Relaxed structures: Pnnm NiSb2(110) on Pnma CaZrO3(010)

2 cells of NiSb2(110) on 2 of CaZrO3(010), with [1-10] along [101]; the film is strained by +4.7% and −2.1% in the plane and −0.8% along its normal. The learned potential PET-MAD placed the film on the substrate, for up to three pairs of terminations. DFT then relaxed up to 6 Å on each side of the interface, with the rest of the substrate held and the rest of the film rigid, and the same atoms of each slab alone.

The interface (20 Ca, 12 Ni, 60 O, 24 Sb and 20 Zr atoms), relaxed in r2SCAN+rVV10:
136
Lattice="5.572 5.7655 0 -5.572 5.7655 0 0 0 44.8" pbc="T T F"
O -1.06 3.982 7.022
O -1.725 6.866 7.024
O 3.847 6.866 7.024
O -1.06 9.748 7.022
Zr -2.662 2.891 7.447
Zr -0.125 5.772 7.447
Zr 5.446 5.772 7.447
Zr -2.662 8.656 7.447
O 1.19 1.575 7.803
O -3.976 4.459 7.803
O 1.596 4.459 7.803
O 1.19 7.341 7.803
Ca 0.138 3.135 9.244
Ca -2.925 6.018 9.242
Ca 2.647 6.018 9.242
Ca 0.138 8.901 9.244
O -2.163 2.646 9.359
O -0.623 5.529 9.359
O 4.949 5.529 9.359
O -2.163 8.411 9.359
O 1.104 1.714 10.883
O -3.89 4.597 10.883
O 1.682 4.597 10.883
O 1.104 7.48 10.883
Zr 0.004 5.747 11.368
Zr -2.79 8.63 11.367
Zr 2.782 8.63 11.367
Zr 0.004 11.513 11.368
O -1.096 4.034 11.811
O -1.69 6.916 11.811
O 3.882 6.916 11.811
O -1.096 9.799 11.811
Ca -0.075 2.581 13.356
O 2.189 3.122 13.356
Ca -2.711 5.464 13.356
Ca 2.861 5.464 13.356
O -4.975 6.004 13.356
O 0.597 6.004 13.356
Ca -0.075 8.346 13.356
O 2.189 8.887 13.356
O -1.096 4.034 14.902
O -1.69 6.916 14.902
O 3.882 6.916 14.902
O -1.096 9.799 14.902
Zr 0 0 15.356
Zr -2.786 2.883 15.356
Zr 2.786 2.883 15.356
Zr 0 5.766 15.356
O 1.096 1.732 15.81
O -3.882 4.615 15.81
O 1.69 4.615 15.81
O 1.096 7.497 15.81
O -2.189 2.644 17.356
Ca 0.075 3.185 17.356
O -0.597 5.527 17.356
O 4.975 5.527 17.356
Ca -2.861 6.067 17.356
Ca 2.711 6.067 17.356
O -2.189 8.409 17.356
Ca 0.075 8.95 17.356
O 1.096 1.732 18.901
O -3.882 4.615 18.901
O 1.69 4.615 18.901
O 1.096 7.497 18.901
Zr 0 0 19.355
Zr -2.786 2.883 19.355
Zr 2.786 2.883 19.355
Zr 0 5.766 19.355
O -1.096 4.034 19.809
O -1.69 6.916 19.809
O 3.882 6.916 19.809
O -1.096 9.799 19.809
Ca -0.108 2.575 21.337
O 2.154 3.132 21.333
Ca -2.682 5.434 21.343
Ca 2.837 5.484 21.345
O 0.601 6.025 21.33
Ca -0.038 8.349 21.335
O -4.938 6.004 21.351
O 2.213 8.877 21.379
O -1.08 3.991 22.911
O -1.712 6.888 22.933
O 3.889 6.896 22.88
O -1.052 9.759 22.912
Zr 2.76 2.893 23.3
Zr -5.553 5.78 23.331
Zr -2.759 2.87 23.432
Zr 0.015 5.756 23.369
O 1.752 4.643 23.741
O 1.081 1.742 23.829
O -3.882 4.593 23.879
O 1.114 7.483 23.856
Ca -2.666 6.088 25.201
Ca -0.021 8.985 25.206
Ca -0.036 3.231 25.305
O -0.521 5.443 25.261
O 4.942 5.519 25.299
Ca 2.681 6.079 25.291
O -2.238 8.454 25.292
O -2.183 2.521 25.412
Sb -0.218 0.299 27.308
Sb 2.675 3.166 27.277
Ni -1.946 2.195 27.511
Ni 0.952 5 27.8
Ni -3.345 6.504 27.89
Ni -0.513 9.358 28.029
Sb -3.599 3.999 28.121
Sb -0.793 6.806 28.143
Sb -0.49 3.51 29.224
Sb 2.364 6.499 29.22
Sb 1.452 1.543 30.121
Sb 4.201 4.476 30.169
Sb -3.666 3.942 31.068
Sb -0.869 6.821 31.059
Ni -1.183 4.286 31.581
Ni 1.618 7.188 31.579
Ni -5.36 5.751 31.71
Ni -2.591 8.629 31.695
Sb -1.487 1.764 32.19
Sb 1.3 4.647 32.19
Sb -3.841 7.08 33.29
Sb -1.055 9.963 33.29
Sb -1.935 5.082 33.975
Sb 0.851 7.965 33.975
Sb -1.463 1.699 35.144
Sb 1.323 4.582 35.144
Ni 1.019 2.062 35.543
Ni -3.187 3.518 35.512
Ni 3.805 4.945 35.543
Ni -0.401 6.401 35.512
Sb -4.883 5.343 36.328
Sb -2.097 8.226 36.328
Sb -1.679 4.866 37.149
Sb 1.107 7.749 37.149
Sb 0.335 2.793 37.813
Sb 3.121 5.676 37.813

The strained slab of Pnnm NiSb2(110) alone (12 Ni and 24 Sb atoms), relaxed in r2SCAN+rVV10:
36
Lattice="5.572 5.7655 0 -5.572 5.7655 0 0 0 24" pbc="T T F"
Sb -0.256 0.384 6.741
Sb 2.529 3.267 6.741
Ni -3.376 6.548 7.318
Ni -0.59 9.431 7.318
Ni -1.901 2.162 7.366
Ni 0.885 5.045 7.366
Sb -3.636 3.999 7.526
Sb -0.85 6.881 7.526
Sb -0.462 3.569 8.773
Sb 2.324 6.452 8.773
Sb 1.452 1.561 9.529
Sb 4.237 4.444 9.529
Sb -3.641 3.927 10.463
Sb -0.855 6.81 10.463
Ni -1.164 4.292 11.09
Ni -5.336 5.734 11.14
Ni 1.622 7.174 11.09
Ni -2.55 8.617 11.14
Sb -1.467 1.763 11.648
Sb 1.319 4.646 11.648
Sb -3.822 7.08 12.748
Sb -1.036 9.963 12.748
Sb -1.915 5.081 13.432
Sb 0.87 7.964 13.432
Sb -1.444 1.699 14.602
Sb 1.342 4.581 14.602
Ni 1.038 2.062 15.001
Ni -3.168 3.518 14.97
Ni 3.824 4.944 15.001
Ni -0.382 6.401 14.97
Sb -4.863 5.342 15.786
Sb -2.077 8.225 15.786
Sb -1.66 4.865 16.607
Sb 1.126 7.748 16.607
Sb 0.354 2.792 17.271
Sb 3.14 5.675 17.271

The interface (20 Ca, 12 Ni, 60 O, 24 Sb and 20 Zr atoms), relaxed in r2SCAN+rVV10:
136
Lattice="5.572 5.7655 0 -5.572 5.7655 0 0 0 44.8" pbc="T T F"
O -2.251 2.58 7.149
O -0.535 5.459 7.149
O 5.037 5.459 7.149
O -2.251 8.345 7.149
Ca -0.14 3.229 7.329
Ca -2.643 6.112 7.328
Ca 2.929 6.112 7.328
Ca -0.14 8.995 7.329
O 1.045 1.763 8.669
O -3.831 4.645 8.667
O 1.741 4.645 8.667
O 1.045 7.529 8.669
Zr 2.767 2.892 9.084
Zr -5.551 5.776 9.084
Zr 0.021 5.776 9.084
Zr 2.767 8.657 9.084
O -1.034 3.946 9.505
O -1.749 6.83 9.508
O 3.823 6.83 9.508
O -1.034 9.712 9.505
Ca -0.058 2.579 11.132
O 2.19 3.131 11.127
Ca -2.729 5.461 11.133
Ca 2.843 5.461 11.133
O -4.976 6.013 11.127
O 0.596 6.013 11.127
Ca -0.058 8.345 11.132
O 2.19 8.896 11.127
O -1.096 4.034 12.657
O -1.69 6.916 12.657
O 3.882 6.916 12.657
O -1.096 9.799 12.657
Zr 0 0 13.111
Zr -2.786 2.883 13.111
Zr 2.786 2.883 13.111
Zr 0 5.766 13.111
O 1.096 1.732 13.565
O -3.882 4.615 13.565
O 1.69 4.615 13.565
O 1.096 7.497 13.565
O -2.189 2.644 15.111
Ca 0.075 3.185 15.111
O -0.597 5.527 15.111
O 4.975 5.527 15.111
Ca -2.861 6.067 15.111
Ca 2.711 6.067 15.111
O -2.189 8.409 15.111
Ca 0.075 8.95 15.111
O 1.096 1.732 16.656
O -3.882 4.615 16.656
O 1.69 4.615 16.656
O 1.096 7.497 16.656
Zr 0 0 17.11
Zr -2.786 2.883 17.11
Zr 2.786 2.883 17.11
Zr 0 5.766 17.11
O -1.096 4.034 17.564
O -1.69 6.916 17.564
O 3.882 6.916 17.564
O -1.096 9.799 17.564
Ca -0.075 2.581 19.11
O 2.189 3.122 19.11
Ca -2.711 5.464 19.11
Ca 2.861 5.464 19.11
O -4.975 6.004 19.11
O 0.597 6.004 19.11
Ca -0.075 8.346 19.11
O 2.189 8.887 19.11
O -1.113 4.034 20.648
O -1.671 6.92 20.62
O 3.877 6.916 20.656
O -1.093 9.809 20.658
Zr -5.559 5.768 21.098
Zr 0 5.753 21.103
Zr -2.782 8.634 21.096
Zr 2.771 8.642 21.095
O 1.092 1.741 21.519
O 1.699 4.617 21.533
O -3.886 4.605 21.569
O 1.102 7.489 21.572
O -2.179 2.608 23.133
O -0.587 5.518 23.112
O 5.005 5.63 23.121
Ca 2.711 6.028 23.081
O -2.193 8.38 23.077
Ca 0.106 3.132 23.151
Ca -2.882 6.065 23.16
Ca 0.069 8.957 23.153
O 1.634 4.522 24.542
O 1.17 1.602 24.585
O -3.915 4.475 24.587
O 1.222 7.367 24.593
Zr -2.741 2.883 25.036
Zr 0.037 5.8 25.047
Zr 2.835 2.961 25.059
Zr 5.545 5.764 25.083
O -1.014 9.713 25.181
O -0.89 3.823 25.338
O -1.851 6.695 25.267
O 3.9 6.883 25.612
Sb 0.067 3.337 27.244
Sb -2.563 6.217 27.213
Ni 4.009 7.187 27.565
Ni -4.253 4.407 27.741
Ni 2.6 2.882 27.778
Ni -0.132 5.804 27.859
Sb -0.408 8.357 28.001
Sb 2.342 5.374 28.084
Sb 5.463 5.863 29.202
Sb 2.748 8.673 29.184
Sb 1.832 2.097 30.038
Sb -0.964 4.961 30.07
Sb -0.497 8.345 30.948
Sb 2.278 5.453 31
Ni 4.76 5.101 31.532
Ni 1.985 7.97 31.526
Ni 0.58 3.641 31.638
Ni -2.217 6.535 31.621
Sb -1.122 1.857 32.117
Sb -3.908 4.739 32.117
Sb 2.096 2.306 33.217
Sb -0.69 5.189 33.217
Sb 4.002 4.304 33.902
Sb 1.216 7.187 33.902
Sb -1.098 1.921 35.071
Sb -3.884 4.804 35.071
Ni 2.75 5.868 35.439
Ni -0.036 8.751 35.439
Ni 1.384 1.558 35.47
Ni -1.402 4.441 35.47
Sb 1.054 4.043 36.255
Sb -1.732 6.926 36.255
Sb 4.257 4.52 37.076
Sb 1.471 7.403 37.076
Sb 0.7 0.827 37.74
Sb -2.087 3.71 37.74

The interface (20 Ca, 12 Ni, 60 O, 24 Sb and 20 Zr atoms), relaxed in r2SCAN+rVV10:
136
Lattice="5.572 5.7655 0 -5.572 5.7655 0 0 0 44.8" pbc="T T F"
O -1.06 3.982 6.891
O -1.725 6.866 6.894
O 3.847 6.866 6.894
O -1.06 9.748 6.891
Zr -2.662 2.891 7.317
Zr -0.125 5.772 7.317
Zr 5.446 5.772 7.317
Zr -2.662 8.656 7.317
O 1.19 1.575 7.673
O -3.976 4.459 7.672
O 1.596 4.459 7.672
O 1.19 7.341 7.673
Ca 0.138 3.135 9.113
Ca -2.925 6.018 9.112
Ca 2.647 6.018 9.112
Ca 0.138 8.901 9.113
O -2.163 2.646 9.229
O -0.623 5.529 9.229
O 4.949 5.529 9.229
O -2.163 8.411 9.229
O 1.104 1.714 10.752
O -3.89 4.597 10.752
O 1.682 4.597 10.752
O 1.104 7.48 10.752
Zr 0.004 5.747 11.237
Zr -2.79 8.63 11.236
Zr 2.782 8.63 11.236
Zr 0.004 11.513 11.237
O -1.096 4.034 11.68
O -1.69 6.916 11.68
O 3.882 6.916 11.68
O -1.096 9.799 11.68
Ca -0.075 2.581 13.226
O 2.189 3.122 13.226
Ca -2.711 5.464 13.226
Ca 2.861 5.464 13.226
O -4.975 6.004 13.226
O 0.597 6.004 13.226
Ca -0.075 8.346 13.226
O 2.189 8.887 13.226
O -1.096 4.034 14.771
O -1.69 6.916 14.771
O 3.882 6.916 14.771
O -1.096 9.799 14.771
Zr 0 0 15.226
Zr -2.786 2.883 15.226
Zr 2.786 2.883 15.226
Zr 0 5.766 15.226
O 1.096 1.732 15.68
O -3.882 4.615 15.68
O 1.69 4.615 15.68
O 1.096 7.497 15.68
O -2.189 2.644 17.225
Ca 0.075 3.185 17.225
O -0.597 5.527 17.225
O 4.975 5.527 17.225
Ca -2.861 6.067 17.225
Ca 2.711 6.067 17.225
O -2.189 8.409 17.225
Ca 0.075 8.95 17.225
O 1.096 1.732 18.771
O -3.882 4.615 18.771
O 1.69 4.615 18.771
O 1.096 7.497 18.771
Zr 0 0 19.225
Zr -2.786 2.883 19.225
Zr 2.786 2.883 19.225
Zr 0 5.766 19.225
O -1.096 4.034 19.679
O -1.69 6.916 19.679
O 3.882 6.916 19.679
O -1.096 9.799 19.679
Ca -0.097 2.58 21.171
Ca -2.685 5.446 21.208
Ca 2.853 5.473 21.203
O -4.945 6.014 21.244
O 0.619 6.005 21.197
Ca -0.063 8.334 21.23
O 2.159 8.903 21.194
O 2.184 3.111 21.253
O -1.096 4.031 22.672
O 3.922 6.915 22.663
O -1.715 6.886 22.808
O -1.063 9.76 22.832
Zr -0.003 0.041 23.224
Zr -2.744 2.877 23.224
Zr 2.762 2.89 23.237
Zr 0.014 5.731 23.239
O 1.758 4.618 23.743
O 1.118 7.47 23.675
O -3.913 4.594 23.75
O 1.102 1.718 23.854
Ca 0.066 8.981 25.035
O -2.158 2.554 25.088
O -0.565 5.426 25.11
Ca -2.68 6.038 25.08
O 4.858 5.461 25.217
O -2.062 8.271 25.229
Ca -0.092 3.253 25.314
Ca 2.608 6.22 25.271
Sb 2.847 3.143 27.114
Sb -0.133 0.261 27.19
Sb 0.991 7.872 27.988
Sb -1.805 5.031 28.129
Ni -3.483 6.897 28.567
Ni -0.768 9.746 28.578
Ni -2.113 2.486 28.658
Ni 0.619 5.411 28.693
Sb 0.342 2.906 29.19
Sb 3.06 5.769 29.178
Sb -4.747 5.298 30.202
Sb -1.948 8.189 30.224
Sb -2.838 3.289 30.903
Sb -0.051 6.179 30.938
Sb 0.415 2.792 32.051
Sb 3.203 5.665 32.058
Ni 0.106 0.279 32.552
Ni 2.893 3.162 32.552
Ni -1.285 4.605 32.552
Ni 1.501 7.488 32.552
Sb -2.986 6.404 33.173
Sb -0.2 9.287 33.173
Sb -2.555 3.06 34.179
Sb 0.231 5.942 34.179
Sb -0.656 1.059 34.84
Sb 2.13 3.941 34.84
Sb -2.983 6.381 36.087
Sb -0.197 9.264 36.087
Ni 0.835 2.407 36.384
Ni -3.269 3.849 36.391
Ni 3.621 5.29 36.384
Ni -0.483 6.732 36.391
Sb -0.809 4.259 37.199
Sb 1.977 7.142 37.199
Sb -0.647 1.055 37.962
Sb 2.139 3.937 37.962

The strained slab of Pnnm NiSb2(110) alone (12 Ni and 24 Sb atoms), relaxed in r2SCAN+rVV10:
36
Lattice="5.572 5.7655 0 -5.572 5.7655 0 0 0 24" pbc="T T F"
Sb -1.912 8.188 6.667
Sb -0.076 0.47 6.941
Sb 1.083 7.858 7.422
Sb -1.706 4.966 7.468
Ni -1.909 2.328 8.096
Ni 0.668 5.437 8.155
Ni -3.407 6.834 8.174
Ni -0.625 9.731 8.195
Sb 0.532 2.962 8.57
Sb 3.105 5.625 8.622
Sb -4.612 5.216 9.736
Sb -1.879 8.168 9.749
Sb -2.703 3.173 10.333
Sb 0.003 6.141 10.4
Sb 0.469 2.755 11.472
Sb 3.263 5.649 11.503
Ni 0.16 0.255 12.029
Ni 2.946 3.137 12.029
Ni -1.232 4.581 12.029
Ni 1.554 7.464 12.029
Sb -2.933 6.38 12.65
Sb -0.147 9.263 12.65
Sb -2.502 3.035 13.656
Sb 0.284 5.918 13.656
Sb -0.603 1.034 14.317
Sb 2.183 3.917 14.317
Sb -2.929 6.356 15.564
Sb -0.144 9.239 15.564
Ni 0.888 2.383 15.861
Ni -3.216 3.825 15.868
Ni 3.674 5.265 15.861
Ni -0.43 6.708 15.868
Sb -0.756 4.235 16.676
Sb 2.03 7.118 16.676
Sb -0.594 1.03 17.439
Sb 2.192 3.913 17.439
